Relaxed point defects in Zn2SiO4 (Pnma)

Each is one defect in a periodic cell, named by the atoms that it adds and removes. Nearby atoms may have rearranged, and its site needn't be the most stable one. Unless it was free, the lattice is the bulk crystal's, which may come from another functional.

Mn in place of one Zn atom (MnO64Si16Zn31, charge +2, atomic moments summing to 2.9 μB), loosely relaxed in HSE06:
112
Lattice="0 -6.6572 -10.1281 0 6.6572 -10.1281 10.2786 -6.6572 0" pbc="T T T"
Si 9.348 -5.013 -18.616
Zn 6.775 -3.354 -18.624
O 1.195 -1.619 -18.532
O 9.206 -4.997 -17.008
Zn 3.609 -3.353 -16.857
Si 0.952 -1.662 -16.843
O 6.832 -2.999 -16.698
Zn 3.583 -0.006 -16.718
O 4.543 -1.655 -16.576
O 9.665 -8.334 -16.487
O 1.717 -2.973 -16.311
O 1.653 -0.291 -16.33
Zn 8.687 -6.662 -16.066
Zn 8.691 -3.326 -16.066
Si 6.107 -1.668 -16.097
O 4.009 -5.006 -15.923
O 6.264 -1.672 -14.479
Si 4.202 -4.986 -14.309
Zn 1.602 -3.323 -14.35
Zn 1.57 0.05 -14.327
O 8.632 -6.315 -14.152
O 8.602 -3.65 -14.142
O 0.626 1.716 -13.986
O 5.756 -5 -13.854
O 3.448 0.344 -13.757
O 3.444 -6.293 -13.684
O 3.466 -3.644 -13.749
Zn 6.722 -0.002 -13.557
Zn 6.766 -6.653 -13.545
Si 9.339 -4.974 -13.547
Zn 6.734 -3.331 -13.55
O 1.14 -1.645 -13.442
O 9.138 -4.987 -11.931
Zn 3.643 -6.663 -11.812
Zn 3.507 -3.301 -11.834
Si 0.923 -1.647 -11.823
Zn 3.537 -0.008 -11.817
Si 0.931 4.931 -11.666
O 6.803 -9.659 -11.616
O 6.786 -6.987 -11.607
O 6.785 -3.016 -11.614
O 6.792 -0.353 -11.617
O 4.504 -8.326 -11.407
O 9.642 -8.305 -11.38
O 4.497 -1.674 -11.447
O 9.658 -1.679 -11.261
O 1.635 -2.997 -11.224
O 1.672 -0.339 -11.205
Zn 8.679 -9.97 -11.061
Zn 8.632 -0.004 -11.056
O 1.7 3.624 -11.13
Si 6.088 -8.33 -11.01
Zn 8.664 -6.651 -11.016
Zn 8.627 -3.354 -10.99
Si 6.063 -1.685 -11.018
O 3.888 -4.993 -10.852
O 4.024 1.644 -10.877
O 1.675 -7.072 -10.849
O 6.289 -8.346 -9.394
O 6.281 -1.699 -9.402
Si 4.115 -4.932 -9.257
Zn 1.61 -3.204 -9.302
Zn 1.607 0.006 -9.276
Si 4.244 1.635 -9.263
Zn 1.669 3.205 -9.236
O 8.683 -10.346 -9.116
Mn 1.525 -6.644 -9.127
O 8.588 -6.33 -9.082
O 8.563 -3.684 -9.063
O 8.715 0.283 -9.092
O 0.724 -5.044 -8.903
O 0.601 1.65 -8.907
O 5.634 -5.072 -8.755
O 5.813 1.629 -8.835
O 3.474 0.331 -8.665
O 3.525 2.981 -8.661
O 3.208 -6.246 -8.646
O 3.413 -3.625 -8.635
Zn 6.752 -6.685 -8.473
Si 9.313 -5.006 -8.473
Zn 6.697 -3.376 -8.461
Zn 6.778 -0.044 -8.495
O 1.116 -1.637 -8.314
O 9.133 -4.997 -6.857
Zn 3.524 -3.275 -6.685
Si 0.931 -1.639 -6.692
Zn 3.535 0.003 -6.736
O 6.851 -0.349 -6.568
O 6.816 -6.981 -6.545
O 6.793 -3.011 -6.545
O 4.53 -1.641 -6.397
O 9.653 -8.311 -6.248
O 1.666 -2.962 -6.083
O 1.673 -0.314 -6.106
Si 6.092 -1.659 -5.959
Zn 8.674 -6.652 -5.925
Zn 8.653 -3.337 -5.945
O 3.994 -4.963 -5.81
O 6.291 -1.651 -4.343
Si 4.193 -4.973 -4.185
Zn 1.594 0.042 -4.198
Zn 1.605 -3.266 -4.146
O 8.602 -6.322 -3.994
O 8.603 -3.652 -4.01
O 0.617 1.69 -3.868
O 5.751 -4.989 -3.748
O 3.468 -3.642 -3.585
Si 9.333 -4.984 -3.422
Zn 6.731 -3.325 -3.427
O 1.244 -1.568 -3.113
O 9.172 -5 -1.797
Zn 3.576 -3.352 -1.657

Mn in place of one Zn atom (MnO64Si16Zn31, charge +1, atomic moments summing to 3.8 μB), relaxed in HSE06:
112
Lattice="0 -6.6572 -10.1281 0 6.6572 -10.1281 10.2786 -6.6572 0" pbc="T T T"
Zn 6.741 -3.338 -18.622
O 1.261 -1.662 -18.481
O 9.214 -4.989 -17.032
Zn 3.588 -3.357 -16.84
Si 0.984 -1.683 -16.832
O 6.829 -3.005 -16.691
O 9.686 -8.338 -16.483
O 4.54 -1.672 -16.538
O 1.716 -2.998 -16.252
O 1.668 -0.317 -16.281
Zn 8.715 -6.66 -16.093
Zn 8.694 -3.335 -16.081
Si 6.105 -1.676 -16.087
O 4.002 -5.015 -15.904
O 6.283 -1.674 -14.471
Si 4.194 -5.004 -14.286
Zn 1.614 -3.331 -14.307
Zn 1.588 0.033 -14.319
O 8.63 -6.326 -14.169
O 8.597 -3.667 -14.155
O 0.623 1.694 -13.995
O 5.755 -5.01 -13.85
O 3.434 -6.307 -13.666
O 3.478 -3.657 -13.711
O 3.46 0.343 -13.73
Si 9.336 -4.99 -13.559
Zn 6.732 -0.002 -13.551
Zn 6.765 -6.657 -13.544
Zn 6.733 -3.342 -13.549
O 1.135 -1.647 -13.423
O 9.129 -5.003 -11.944
Zn 3.491 -6.666 -11.757
Zn 3.538 -3.327 -11.788
Si 0.933 -1.65 -11.806
Zn 3.537 -0.006 -11.797
Si 0.906 4.965 -11.733
O 6.781 -9.642 -11.619
O 6.797 -6.984 -11.607
O 6.779 -3.018 -11.615
O 6.798 -0.35 -11.617
O 4.487 -8.303 -11.417
O 9.651 -8.314 -11.363
O 4.505 -1.669 -11.437
O 9.622 -1.7 -11.328
O 1.663 -2.984 -11.214
O 1.667 -0.329 -11.196
O 1.675 3.653 -11.168
Zn 8.656 -9.966 -11.052
Zn 8.655 -0.011 -11.057
Si 6.064 -8.311 -11.013
O 1.582 -7.018 -11.018
Zn 8.667 -6.661 -11.011
Zn 8.631 -3.362 -11.005
Si 6.072 -1.679 -11.016
O 4.004 1.658 -10.868
O 3.901 -5.007 -10.808
O 6.267 -8.325 -9.396
O 6.297 -1.684 -9.402
Zn 1.636 -3.233 -9.288
Zn 1.606 0.01 -9.266
Si 4.228 1.64 -9.255
Zn 1.659 3.251 -9.264
Si 4.134 -4.96 -9.202
O 8.621 -10.322 -9.115
Mn 1.513 -6.634 -9.131
O 8.599 -6.331 -9.08
O 8.58 -3.68 -9.075
O 8.702 0.31 -9.102
O 0.67 -4.971 -9
O 0.612 1.662 -8.923
O 5.687 -5.036 -8.764
O 5.797 1.633 -8.83
O 3.474 0.325 -8.66
O 3.298 -6.239 -8.552
O 3.457 -3.605 -8.628
O 3.511 2.976 -8.645
Si 9.35 -11.633 -8.521
Zn 6.747 -6.668 -8.473
Si 9.326 -5.002 -8.482
Zn 6.712 -3.363 -8.471
Zn 6.79 -0.024 -8.499
O 1.125 -1.64 -8.323
O 9.144 -4.998 -6.865
Zn 3.544 -3.29 -6.686
Si 0.942 -1.649 -6.703
Zn 3.54 -0.002 -6.728
Zn 3.586 -6.663 -6.617
O 6.813 -3.001 -6.55
O 6.862 -0.344 -6.571
O 6.82 -6.995 -6.546
O 4.543 -1.642 -6.398
O 9.661 -8.32 -6.261
O 1.676 -2.974 -6.103
O 1.675 -0.321 -6.113
Zn 8.676 -3.33 -5.954
Si 6.106 -1.655 -5.962
Zn 8.681 -6.658 -5.938
O 4.008 -4.966 -5.789
O 6.298 -1.653 -4.346
Si 4.197 -4.975 -4.169
Zn 1.603 -3.293 -4.167
Zn 1.589 0.022 -4.195
O 8.603 -6.318 -4.01
O 8.603 -3.651 -4.021
O 0.615 1.679 -3.859
O 5.756 -4.991 -3.727
O 3.467 -3.646 -3.577
Si 9.328 -4.982 -3.427
Zn 6.734 -3.323 -3.426
O 1.172 -1.621 -3.204
O 9.134 -4.989 -1.807
Zn 3.553 -3.329 -1.651

Mn in place of one Zn atom (MnO64Si16Zn31, atomic moments summing to 4.7 μB), relaxed in HSE06:
112
Lattice="0 -6.6572 -10.1281 0 6.6572 -10.1281 10.2786 -6.6572 0" pbc="T T T"
Si 9.314 -4.949 -18.602
Zn 6.703 -3.319 -18.591
O 1.122 -1.73 -18.439
O 9.12 -4.979 -16.985
Zn 3.532 -3.33 -16.848
Si 0.94 -1.699 -16.826
O 6.805 -2.994 -16.66
O 4.517 -1.669 -16.511
O 9.659 -8.331 -16.377
O 1.673 -0.351 -16.265
O 1.678 -3.013 -16.216
Zn 8.687 -6.659 -16.07
Zn 8.672 -3.315 -16.058
Si 6.078 -1.663 -16.067
O 4.011 -4.994 -15.932
O 6.274 -1.662 -14.45
Si 4.202 -4.996 -14.315
Zn 1.605 -3.343 -14.29
Zn 1.599 -0.005 -14.33
O 8.606 -6.324 -14.139
O 8.605 -3.663 -14.13
O 0.617 1.656 -13.997
O 5.763 -4.997 -13.868
O 3.469 -6.325 -13.726
O 3.477 -3.667 -13.712
O 3.463 0.333 -13.72
Zn 6.745 -6.658 -13.537
Si 9.336 -4.996 -13.545
Zn 6.738 -3.333 -13.534
Zn 6.74 0.005 -13.533
O 1.137 -1.664 -13.397
O 9.146 -4.996 -11.926
Zn 3.545 -6.656 -11.797
Zn 3.556 -3.324 -11.784
Si 0.947 -1.66 -11.78
Zn 3.541 0 -11.789
O 6.807 -9.648 -11.605
O 6.815 -6.99 -11.605
O 6.815 -2.99 -11.604
O 6.821 -0.328 -11.603
O 4.519 -8.318 -11.461
O 4.528 -1.658 -11.45
O 9.665 -8.323 -11.33
O 9.663 -1.663 -11.34
O 1.672 -6.989 -11.247
O 1.691 -2.986 -11.192
O 1.676 -0.328 -11.19
O 1.673 3.666 -11.2
Zn 8.67 -9.978 -10.998
Si 6.079 -8.317 -11.012
Zn 8.681 -6.661 -11.002
Zn 8.682 -3.328 -11.007
Si 6.091 -1.658 -11.01
Zn 8.685 0 -11.001
O 4.004 -4.995 -10.861
O 3.998 1.667 -10.865
O 6.258 -8.311 -9.393
O 6.292 -1.655 -9.393
Zn 1.621 -3.296 -9.257
Zn 1.6 0.006 -9.26
Zn 1.6 3.304 -9.273
Mn 1.557 -6.648 -9.249
Si 4.215 -4.991 -9.244
Si 4.193 1.661 -9.247
O 8.557 -10.296 -9.068
O 8.6 -6.324 -9.072
O 8.611 -3.661 -9.076
O 8.624 0.355 -9.071
O 0.593 -4.909 -8.912
O 0.614 1.655 -8.927
O 5.78 -4.978 -8.815
O 5.754 1.662 -8.804
O 3.48 -3.659 -8.657
O 3.465 0.33 -8.655
O 3.464 2.991 -8.652
O 3.498 -6.32 -8.643
Zn 6.736 -6.651 -8.469
Si 9.333 -4.995 -8.481
Zn 6.753 -3.32 -8.472
Zn 6.753 0.012 -8.473
O 1.138 -1.648 -8.331
O 9.137 -4.994 -6.863
Zn 3.546 -6.663 -6.718
Zn 3.548 -3.324 -6.724
Si 0.945 -1.658 -6.714
Zn 3.54 -0.002 -6.723
O 6.809 -6.992 -6.537
O 6.813 -2.997 -6.54
O 6.823 -0.337 -6.545
O 4.526 -1.662 -6.392
O 9.662 -8.319 -6.27
O 1.679 -2.994 -6.137
O 1.677 -0.332 -6.117
Zn 8.678 -6.659 -5.937
Zn 8.674 -3.334 -5.932
Si 6.088 -1.663 -5.949
O 3.998 -4.993 -5.801
O 6.28 -1.665 -4.331
Si 4.194 -4.994 -4.184
Zn 1.601 -3.346 -4.211
Zn 1.599 -0.004 -4.186
O 8.605 -6.324 -4.005
O 8.603 -3.667 -4.002
O 0.619 1.657 -3.843
O 5.756 -4.993 -3.74
O 3.464 -3.664 -3.593
Si 9.334 -4.995 -3.407
Zn 6.737 -3.33 -3.406
O 1.116 -1.688 -3.301
O 9.138 -4.988 -1.79
Zn 3.542 -3.324 -1.664
Si 0.94 -1.67 -1.683

Cr in place of one Zn atom (CrO64Si16Zn31, charge +4, atomic moments summing to 3.7 μB), loosely relaxed in r2SCAN:
112
Lattice="0 -6.6572 -10.1281 0 6.6572 -10.1281 10.2786 -6.6572 0" pbc="T T T"
Si 9.308 -5.054 -18.606
Zn 6.783 -3.354 -18.622
O 1.195 -1.518 -18.508
O 9.189 -5.01 -16.992
Zn 3.589 -3.332 -16.872
Si 0.953 -1.607 -16.823
O 6.838 -3.002 -16.699
Zn 3.576 -0.011 -16.728
O 4.541 -1.658 -16.57
O 9.658 -8.307 -16.468
O 1.7 -2.955 -16.324
O 1.671 -0.271 -16.247
Zn 8.666 -6.659 -16.053
Zn 8.692 -3.334 -16.073
Si 6.107 -1.671 -16.094
O 4.015 -4.994 -15.953
O 6.27 -1.672 -14.469
Zn 1.595 -3.314 -14.372
Si 4.201 -4.984 -14.333
Zn 1.587 0.043 -14.286
O 8.622 -6.312 -14.138
O 8.601 -3.65 -14.147
O 0.633 1.709 -13.962
O 5.763 -4.995 -13.868
O 3.457 -6.308 -13.717
O 3.455 -3.651 -13.749
O 3.466 0.348 -13.72
Zn 6.728 -0.004 -13.554
Zn 6.759 -6.651 -13.538
Si 9.339 -4.972 -13.531
Zn 6.736 -3.328 -13.548
O 1.145 -1.659 -13.427
O 9.131 -4.974 -11.912
Zn 3.668 -6.669 -11.846
Zn 3.486 -3.325 -11.831
Si 0.922 -1.667 -11.806
Zn 3.538 -0.016 -11.794
Si 0.926 4.954 -11.721
O 6.821 -9.66 -11.621
O 6.798 -6.986 -11.609
O 6.791 -3.014 -11.619
O 6.769 -0.351 -11.623
O 4.477 -1.694 -11.453
O 4.513 -8.335 -11.418
O 9.634 -8.306 -11.364
O 9.656 -1.652 -11.277
O 1.62 -3.026 -11.2
O 1.675 -0.354 -11.185
O 1.686 3.647 -11.145
Zn 8.689 -9.979 -11.035
Si 6.097 -8.333 -11.006
O 1.718 -7.043 -10.965
Zn 8.672 -6.644 -11.007
Zn 8.642 -3.327 -10.982
Si 6.05 -1.689 -11.015
Zn 8.61 0.001 -11.037
O 3.906 -5.007 -10.863
O 4.017 1.649 -10.884
O 6.306 -8.34 -9.387
O 6.242 -1.702 -9.392
Si 4.153 -4.963 -9.261
Zn 1.606 -3.255 -9.281
Zn 1.592 0.009 -9.264
Si 4.216 1.657 -9.261
Cr 1.629 -6.639 -9.233
Zn 1.645 3.269 -9.245
O 8.688 -10.355 -9.104
O 8.613 -6.323 -9.079
O 8.581 -3.661 -9.06
O 8.608 0.277 -9.085
O 0.672 -5.152 -8.931
O 0.622 1.676 -8.906
O 5.685 -5.054 -8.77
O 5.788 1.65 -8.825
O 3.3 -6.318 -8.659
O 3.461 0.34 -8.658
O 3.496 3.008 -8.671
O 3.403 -3.681 -8.618
Zn 6.771 -6.675 -8.473
Si 9.328 -4.988 -8.466
Zn 6.715 -3.367 -8.457
Zn 6.717 -0.04 -8.48
O 1.12 -1.659 -8.328
O 9.142 -4.989 -6.845
Zn 3.529 -3.303 -6.688
Si 0.933 -1.651 -6.705
Zn 3.538 0 -6.738
O 6.818 -0.335 -6.551
O 6.831 -6.986 -6.547
O 6.802 -3.003 -6.539
O 4.51 -1.653 -6.391
O 9.649 -8.316 -6.25
O 1.668 -2.976 -6.086
O 1.675 -0.32 -6.117
Zn 8.684 -6.65 -5.929
Zn 8.675 -3.316 -5.948
Si 6.08 -1.663 -5.945
O 4.012 -4.974 -5.805
O 6.272 -1.655 -4.322
Si 4.202 -4.973 -4.177
Zn 1.605 -3.283 -4.156
Zn 1.595 0.036 -4.209
O 8.6 -6.315 -4.006
O 8.608 -3.649 -4.015
O 0.627 1.687 -3.876
O 5.771 -4.988 -3.739
O 3.47 -3.64 -3.581
Si 9.34 -4.982 -3.415
Zn 6.743 -3.326 -3.423
O 1.208 -1.59 -3.18
O 9.165 -5.003 -1.789
Zn 3.556 -3.343 -1.655

Cr in place of one Zn atom (CrO64Si16Zn31, charge +2, atomic moments summing to 1.8 μB), loosely relaxed in r2SCAN:
112
Lattice="0 -6.6572 -10.1281 0 6.6572 -10.1281 10.2786 -6.6572 0" pbc="T T T"
Si 9.314 -5.053 -18.605
Zn 6.784 -3.352 -18.621
O 1.199 -1.514 -18.509
O 9.198 -5.011 -16.992
Zn 3.6 -3.339 -16.869
Si 0.961 -1.607 -16.821
O 6.842 -3.003 -16.697
Zn 3.593 -0.013 -16.705
O 4.55 -1.661 -16.575
O 9.669 -8.306 -16.465
O 1.708 -2.954 -16.327
O 1.68 -0.271 -16.251
Zn 8.696 -3.33 -16.065
Si 6.116 -1.67 -16.092
Zn 8.668 -6.658 -16.043
O 4.013 -4.996 -15.948
O 6.273 -1.673 -14.469
Zn 1.601 -3.321 -14.368
Si 4.207 -4.983 -14.329
Zn 1.592 0.047 -14.278
O 8.636 -6.317 -14.129
O 8.61 -3.644 -14.139
O 0.637 1.709 -13.967
O 5.761 -4.997 -13.853
O 3.462 -3.646 -13.754
O 3.458 -6.308 -13.718
O 3.475 0.34 -13.735
Zn 6.73 -0.003 -13.554
Zn 6.768 -6.651 -13.534
Si 9.344 -4.969 -13.531
Zn 6.742 -3.33 -13.544
O 1.15 -1.661 -13.428
Zn 3.684 -6.668 -11.854
O 9.143 -4.973 -11.911
Zn 3.498 -3.318 -11.839
Si 0.927 -1.664 -11.807
Zn 3.546 -0.016 -11.802
Si 0.935 4.953 -11.717
O 6.817 -9.665 -11.608
O 6.798 -6.981 -11.598
O 6.795 -3.019 -11.608
O 6.774 -0.349 -11.614
O 4.488 -1.693 -11.451
O 4.517 -8.332 -11.411
O 9.643 -8.308 -11.36
O 9.667 -1.651 -11.272
O 1.627 -3.027 -11.204
O 1.68 -0.352 -11.191
O 1.695 3.649 -11.141
Zn 8.688 -9.976 -11.042
Si 6.102 -8.332 -11
O 1.723 -7.041 -10.962
Zn 8.678 -6.644 -11.009
Zn 8.642 -3.33 -10.983
Si 6.056 -1.691 -11.012
Zn 8.61 0.001 -11.04
O 3.902 -5.007 -10.856
O 4.007 1.652 -10.884
O 6.31 -8.336 -9.381
O 6.253 -1.701 -9.388
Si 4.16 -4.959 -9.256
Zn 1.617 -3.241 -9.287
Zn 1.599 0.011 -9.269
Si 4.222 1.658 -9.265
Cr 1.638 -6.636 -9.23
Zn 1.654 3.259 -9.243
O 8.699 -10.353 -9.102
O 8.615 -6.318 -9.076
O 8.59 -3.655 -9.056
O 8.615 0.28 -9.085
O 0.679 -5.151 -8.93
O 0.623 1.678 -8.906
O 5.69 -5.048 -8.771
O 5.79 1.652 -8.822
O 3.306 -6.315 -8.654
O 3.465 0.342 -8.662
O 3.504 3.012 -8.672
O 3.406 -3.68 -8.618
Zn 6.779 -6.676 -8.463
Si 9.332 -4.986 -8.462
Zn 6.716 -0.04 -8.476
Zn 6.726 -3.358 -8.449
O 1.121 -1.656 -8.331
O 9.145 -4.986 -6.842
Zn 3.533 -3.29 -6.679
Si 0.935 -1.651 -6.704
Zn 3.544 -0.001 -6.738
O 6.826 -6.977 -6.539
O 6.814 -3.003 -6.532
O 6.83 -0.332 -6.546
O 4.527 -1.652 -6.4
O 9.654 -8.313 -6.252
O 1.665 -2.983 -6.098
O 1.678 -0.318 -6.126
Zn 8.684 -6.648 -5.92
Zn 8.68 -3.32 -5.93
Si 6.091 -1.66 -5.942
O 4.018 -4.968 -5.808
O 6.286 -1.653 -4.321
Si 4.209 -4.973 -4.177
Zn 1.608 -3.284 -4.163
Zn 1.597 0.038 -4.217
O 8.61 -6.324 -3.991
O 8.62 -3.643 -3.999
O 0.629 1.687 -3.875
O 5.769 -4.985 -3.73
O 3.474 -3.636 -3.591
Si 9.343 -4.985 -3.413
Zn 6.747 -3.325 -3.417
O 1.216 -1.588 -3.175
O 9.181 -5.003 -1.782
Zn 3.569 -3.346 -1.666

Cr in place of one Zn atom (CrO64Si16Zn31, atomic moments summing to 3.4 μB), relaxed in r2SCAN:
112
Lattice="0 -6.6572 -10.1281 0 6.6572 -10.1281 10.2786 -6.6572 0" pbc="T T T"
O 8.656 -6.29 -19.214
Zn 6.688 -3.315 -18.591
O 1.225 -1.784 -18.456
O 9.161 -4.966 -17.007
Zn 3.553 -3.353 -16.845
Si 0.975 -1.727 -16.842
O 6.813 -3.005 -16.66
O 4.519 -1.682 -16.506
O 9.678 -8.348 -16.433
O 1.664 -0.348 -16.291
O 1.702 -3.032 -16.2
Zn 8.726 -6.66 -16.1
Zn 8.684 -3.319 -16.061
Si 6.086 -1.671 -16.062
O 4.006 -5.014 -15.913
O 6.284 -1.668 -14.441
Zn 1.597 0.009 -14.355
Si 4.199 -5.007 -14.289
Zn 1.618 -3.342 -14.274
O 8.623 -6.335 -14.168
O 8.6 -3.665 -14.138
O 0.625 1.668 -14.01
O 5.768 -5.01 -13.856
O 3.446 -6.319 -13.676
O 3.491 -3.655 -13.704
O 3.461 0.329 -13.734
Si 9.339 -5 -13.555
Zn 6.763 -6.66 -13.539
Zn 6.734 -3.342 -13.533
Zn 6.741 0.003 -13.529
O 1.13 -1.646 -13.425
O 9.139 -5.013 -11.934
Zn 3.565 -3.325 -11.776
Si 0.944 -1.644 -11.804
Zn 3.54 -0.002 -11.804
Si 0.913 4.965 -11.786
Zn 3.462 -6.656 -11.735
O 6.783 -9.643 -11.61
O 6.809 -6.983 -11.606
O 6.793 -3.011 -11.604
O 6.826 -0.333 -11.603
O 4.49 -8.305 -11.453
O 4.523 -1.652 -11.447
O 9.619 -1.703 -11.359
O 9.659 -8.317 -11.346
O 1.593 -7.01 -11.157
O 1.693 -2.969 -11.216
O 1.67 -0.309 -11.206
O 1.659 3.627 -11.214
Zn 8.653 -9.961 -11.017
Si 6.057 -8.306 -11.012
Zn 8.673 -6.667 -10.994
Zn 8.652 -3.36 -11.006
Si 6.09 -1.663 -11.006
Zn 8.698 -0.008 -11.015
O 4.007 1.66 -10.878
O 3.974 -4.994 -10.844
O 6.245 -8.308 -9.388
O 6.305 -1.663 -9.387
Zn 1.656 -3.239 -9.282
Zn 1.61 0.007 -9.276
Si 4.215 1.64 -9.257
Zn 1.637 3.256 -9.297
Cr 1.419 -6.636 -9.151
Si 4.179 -4.978 -9.221
O 8.54 -10.268 -9.085
O 8.595 -6.339 -9.067
O 8.599 -3.674 -9.075
O 0.6 -4.829 -8.993
O 0.614 1.642 -8.934
O 5.754 -4.995 -8.795
O 5.78 1.644 -8.811
O 3.499 -3.601 -8.656
O 3.476 0.31 -8.663
O 3.431 -6.272 -8.584
O 3.494 2.971 -8.648
Si 9.325 -11.568 -8.504
Zn 6.728 -6.653 -8.462
Si 9.33 -5.006 -8.477
Zn 6.734 -3.34 -8.471
Zn 6.784 0 -8.48
O 1.134 -1.626 -8.331
O 9.146 -5.003 -6.854
Zn 3.566 -6.67 -6.696
Zn 3.554 -3.312 -6.721
Si 0.949 -1.649 -6.71
Zn 3.543 -0.005 -6.728
O 6.855 -0.338 -6.554
O 6.813 -6.992 -6.531
O 6.82 -3.006 -6.542
O 4.538 -1.651 -6.395
O 9.663 -8.317 -6.259
O 1.687 -2.984 -6.125
O 1.679 -0.317 -6.11
Si 6.105 -1.66 -5.953
Zn 8.68 -6.661 -5.928
Zn 8.684 -3.334 -5.94
O 4.005 -4.982 -5.805
O 6.294 -1.661 -4.331
Si 4.197 -4.989 -4.185
Zn 1.603 -3.325 -4.199
Zn 1.594 0.006 -4.183
O 8.606 -6.324 -4.001
O 8.602 -3.654 -4.009
O 0.62 1.667 -3.843
O 5.76 -4.996 -3.73
O 3.468 -3.655 -3.589
Si 9.331 -4.986 -3.407
Zn 6.733 -3.329 -3.411
O 1.132 -1.666 -3.277
O 9.125 -4.979 -1.787
Zn 3.542 -3.322 -1.662

Cr in place of one Zn atom (CrO64Si16Zn31, charge +1, atomic moments summing to 2.7 μB), loosely relaxed in r2SCAN:
112
Lattice="0 -6.6572 -10.1281 0 6.6572 -10.1281 10.2786 -6.6572 0" pbc="T T T"
O 8.739 -6.334 -19.214
Zn 6.735 -3.335 -18.611
O 1.196 -1.726 -18.494
O 9.172 -4.975 -16.996
Zn 3.586 -3.354 -16.85
Si 0.956 -1.71 -16.848
O 6.819 -2.998 -16.681
O 4.525 -1.659 -16.553
O 9.664 -8.347 -16.448
O 1.713 -3.01 -16.252
O 1.644 -0.317 -16.332
Zn 8.708 -6.66 -16.076
Zn 8.682 -3.316 -16.057
Si 6.091 -1.663 -16.082
O 4.012 -5.01 -15.917
O 6.27 -1.667 -14.459
Zn 1.585 0.033 -14.36
Si 4.205 -4.993 -14.294
Zn 1.611 -3.329 -14.314
O 8.631 -6.32 -14.154
O 8.606 -3.647 -14.133
O 0.631 1.696 -14.003
O 5.769 -5.001 -13.851
O 3.456 0.331 -13.753
O 3.452 -6.305 -13.67
O 3.482 -3.641 -13.728
Zn 6.768 -6.655 -13.538
Si 9.344 -4.98 -13.546
Zn 6.736 -3.332 -13.541
Zn 6.734 0.001 -13.544
O 1.142 -1.639 -13.439
O 9.148 -4.993 -11.925
Zn 3.547 -6.665 -11.763
Zn 3.545 -3.304 -11.809
Si 0.942 -1.641 -11.816
Zn 3.546 -0.003 -11.818
Si 0.955 4.952 -11.697
O 6.801 -9.654 -11.616
O 6.807 -6.984 -11.604
O 6.806 -3.01 -11.61
O 6.821 -0.336 -11.609
O 4.503 -8.324 -11.442
O 9.658 -8.305 -11.363
O 4.523 -1.658 -11.449
O 9.667 -1.684 -11.28
O 1.671 -2.98 -11.217
O 1.68 -0.318 -11.206
O 1.685 3.597 -11.177
Zn 8.674 -9.958 -11.038
Si 6.078 -8.32 -11.013
O 1.69 -7.062 -10.955
Zn 8.677 -6.653 -11.003
Zn 8.655 -3.348 -10.989
Si 6.09 -1.671 -11.01
Zn 8.674 -0.006 -11.04
O 3.942 -4.982 -10.857
O 4.032 1.646 -10.881
O 6.268 -8.326 -9.389
O 6.312 -1.681 -9.391
Zn 1.641 -3.217 -9.287
Zn 1.619 0.007 -9.276
Si 4.244 1.632 -9.261
Zn 1.661 3.228 -9.264
Si 4.137 -4.952 -9.243
O 8.615 -10.3 -9.1
Cr 1.492 -6.642 -9.116
O 8.594 -6.34 -9.071
O 8.582 -3.683 -9.064
O 0.681 -4.915 -8.914
O 0.614 1.642 -8.917
O 5.682 -5.042 -8.762
O 5.815 1.626 -8.824
O 3.486 0.315 -8.664
O 3.522 2.971 -8.653
O 3.284 -6.252 -8.638
O 3.471 -3.595 -8.647
Si 9.354 -11.601 -8.484
Zn 6.741 -6.67 -8.467
Si 9.326 -5.011 -8.469
Zn 6.715 -3.369 -8.464
Zn 6.818 -0.025 -8.491
O 1.13 -1.627 -8.319
O 9.142 -5.003 -6.848
Zn 3.562 -6.662 -6.674
Zn 3.544 -3.288 -6.703
Si 0.945 -1.64 -6.696
Zn 3.543 0.002 -6.731
O 6.859 -0.344 -6.565
O 6.816 -6.98 -6.536
O 6.805 -3.013 -6.543
O 4.535 -1.641 -6.395
O 9.661 -8.312 -6.245
O 1.681 -2.969 -6.094
O 1.68 -0.309 -6.101
Si 6.102 -1.659 -5.956
Zn 8.677 -6.657 -5.92
Zn 8.664 -3.341 -5.937
O 3.995 -4.978 -5.822
O 6.3 -1.655 -4.334
Si 4.195 -4.985 -4.197
Zn 1.607 -3.285 -4.158
Zn 1.604 0.027 -4.184
O 8.61 -6.326 -3.991
O 8.605 -3.653 -4.006
O 0.626 1.68 -3.852
O 5.759 -4.996 -3.748
O 3.474 -3.65 -3.594
Si 9.337 -4.985 -3.409
Zn 6.732 -3.329 -3.421
O 1.206 -1.606 -3.174
O 9.158 -4.985 -1.783
Zn 3.565 -3.347 -1.664
